Relaxed structures: C2/c CaAl4O7(100) on Fm-3m K2Pt(111)

1 cell of CaAl4O7(100) on 2 of K2Pt(111), with [001] along [10-1]; the film is strained by +3.6% and −2.6% in the plane and −0.4% along its normal. The learned potential PET-MAD placed the film on the substrate, for up to three pairs of terminations. DFT then relaxed up to 6 Å on each side of the interface, with the rest of the substrate held and the rest of the film rigid, and the same atoms of each slab alone.

The interface (24 Al, 6 Ca, 24 K, 42 O and 12 Pt atoms), relaxed in r2SCAN+rVV10:
108
Lattice="5.2999 0 0 0 9.1797 0 0 0 57.6" pbc="T T F"
K 0.008 0.014 7.112
K 2.658 4.604 7.112
Pt 2.655 1.543 8.271
Pt 0.005 6.133 8.271
K 0.01 3.073 9.349
K 2.66 7.663 9.349
K 2.65 1.532 11.502
K 0.001 6.122 11.502
Pt 0 3.06 12.571
Pt 2.65 7.65 12.571
K 0 0 13.652
K 2.65 4.59 13.652
K 0 3.06 15.816
K 2.65 7.65 15.816
Pt 0 0 16.898
Pt 2.65 4.59 16.898
K 2.65 1.53 17.98
K 0 6.12 17.98
K 0 0 20.143
K 2.65 4.59 20.143
Pt 2.65 1.53 21.225
Pt 0 6.12 21.225
K 0 3.06 22.307
K 2.65 7.65 22.307
K 2.65 1.53 24.471
K 0 6.12 24.471
Pt 0 3.06 25.553
Pt 2.65 7.65 25.553
K 0.011 0.033 26.545
K 2.651 4.566 26.61
K 2.695 7.548 28.762
K 0.022 3.334 28.927
Pt 0.089 0.124 29.595
Pt 2.653 4.671 30.104
K 2.755 1.409 30.402
K 5.276 7.104 31.783
Ca 2.553 4.154 32.789
O 3.059 1.771 32.917
O 3.631 6.228 33.701
O 1.56 8.3 33.768
O 1.064 5.493 33.862
Al 2.086 0.725 33.998
Al 4.361 1.983 34.169
O 4.189 3.67 34.375
Al 2.138 6.79 34.391
Al 4.795 5.272 34.553
O 0.791 1.777 34.724
O 3.518 0.704 35.069
O 2.287 6.583 36.207
O 4.944 5.721 36.258
Al 0.907 2.278 36.538
Al 3.55 0.64 36.799
O 1.562 3.819 37.066
O 4.628 1.963 37.217
Al 1.186 5.527 37.155
Al 3.795 6.653 37.204
O 1.938 1.059 37.275
O 4.15 8.326 37.411
Ca 3.275 3.203 38.635
O 3.275 5.766 38.636
O 0.625 6.341 38.636
Ca 0.624 8.902 38.636
O 4.56 1.001 40.031
O 1.912 1.928 40.032
O 4.972 3.797 40.103
Al 0.11 5.476 40.09
Al 2.759 6.63 40.09
O 2.324 8.31 40.099
Al 2.966 0.661 40.64
Al 0.318 2.266 40.64
O 1.673 5.537 40.99
O 4.324 6.569 40.989
O 3.083 0.948 42.4
O 0.433 1.976 42.4
Al 4.439 6.857 42.749
Al 1.789 5.25 42.751
Al 4.646 0.886 43.301
Al 1.997 2.04 43.3
O 2.433 3.719 43.29
O 5.084 8.387 43.29
O 0.196 5.591 43.359
O 2.845 6.517 43.356
O 1.484 1.176 44.754
O 4.133 1.751 44.755
Ca 4.132 4.313 44.755
Ca 1.483 7.793 44.754
O 3.294 8.375 45.926
O 0.143 6.441 46.143
Al 3.69 0.846 46.19
O 2.741 5.581 46.174
Al 0.982 1.977 46.255
O 0.553 3.673 46.366
Al 3.835 6.888 46.593
Al 1.177 5.228 46.868
O 2.537 1.775 47.119
O 5.182 0.923 47.194
O 3.772 6.895 48.326
O 1.165 5.668 48.747
Al 2.734 2.293 48.796
O 3.231 3.962 48.801
Al 0.088 0.771 49.036
Al 2.935 5.609 49.205
Al 5.196 6.851 49.414
O 1.179 2.087 49.466
O 0.557 8.39 49.556
O 3.98 1.547 49.705
Ca 5.052 3.626 50.082
O 4.216 5.786 50.472

The strained slab of C2/c CaAl4O7(100) alone (24 Al, 6 Ca and 42 O atoms), relaxed in r2SCAN+rVV10:
72
Lattice="5.2999 0 0 0 9.1797 0 0 0 30.72" pbc="T T F"
O 3.177 1.762 6.586
Ca 2.372 3.932 6.927
O 3.431 5.999 7.348
O 1.549 8.322 7.49
Al 2.197 0.689 7.638
O 0.931 5.441 7.582
Al 4.451 1.935 7.856
Al 2.018 6.762 8.016
O 4.164 3.583 8.244
O 0.921 1.864 8.316
Al 4.675 5.247 8.255
O 3.619 0.644 8.73
O 4.875 5.763 9.93
O 2.227 6.609 9.856
Al 0.927 2.312 10.19
Al 3.568 0.648 10.463
O 1.55 3.862 10.7
Al 1.125 5.561 10.802
O 1.959 1.095 10.91
O 4.659 1.961 10.871
Al 3.721 6.688 10.863
O 4.118 8.341 11.121
Ca 3.275 3.224 12.299
O 3.275 5.786 12.3
O 0.625 6.361 12.3
Ca 0.624 8.923 12.301
O 4.56 1.021 13.695
O 1.911 1.949 13.697
O 4.972 3.818 13.767
Al 0.109 5.497 13.754
Al 2.759 6.65 13.754
O 2.324 8.33 13.763
Al 2.966 0.681 14.304
Al 0.317 2.287 14.304
O 1.673 5.558 14.654
O 4.324 6.59 14.653
O 3.083 0.969 16.065
O 0.433 1.997 16.065
Al 1.789 5.27 16.415
Al 4.439 6.878 16.414
Al 4.646 0.906 16.965
Al 1.997 2.061 16.964
O 2.433 3.74 16.954
O 0.196 5.611 17.024
O 2.845 6.537 17.021
O 5.084 8.407 16.955
O 1.484 1.196 18.419
O 4.133 1.772 18.419
Ca 4.132 4.333 18.419
Ca 1.483 7.813 18.418
O 3.294 8.396 19.59
O 2.741 5.602 19.838
O 0.143 6.461 19.808
Al 3.689 0.866 19.854
Al 0.982 1.997 19.919
O 0.553 3.694 20.031
Al 3.835 6.908 20.258
Al 1.177 5.248 20.532
O 2.537 1.796 20.784
O 5.182 0.943 20.858
O 3.771 6.915 21.99
O 1.165 5.689 22.411
Al 2.734 2.313 22.46
O 3.23 3.982 22.465
Al 0.088 0.792 22.701
Al 2.935 5.63 22.869
O 1.179 2.107 23.13
Al 5.196 6.872 23.079
O 0.557 8.411 23.22
O 3.98 1.567 23.369
Ca 5.052 3.646 23.747
O 4.216 5.806 24.137
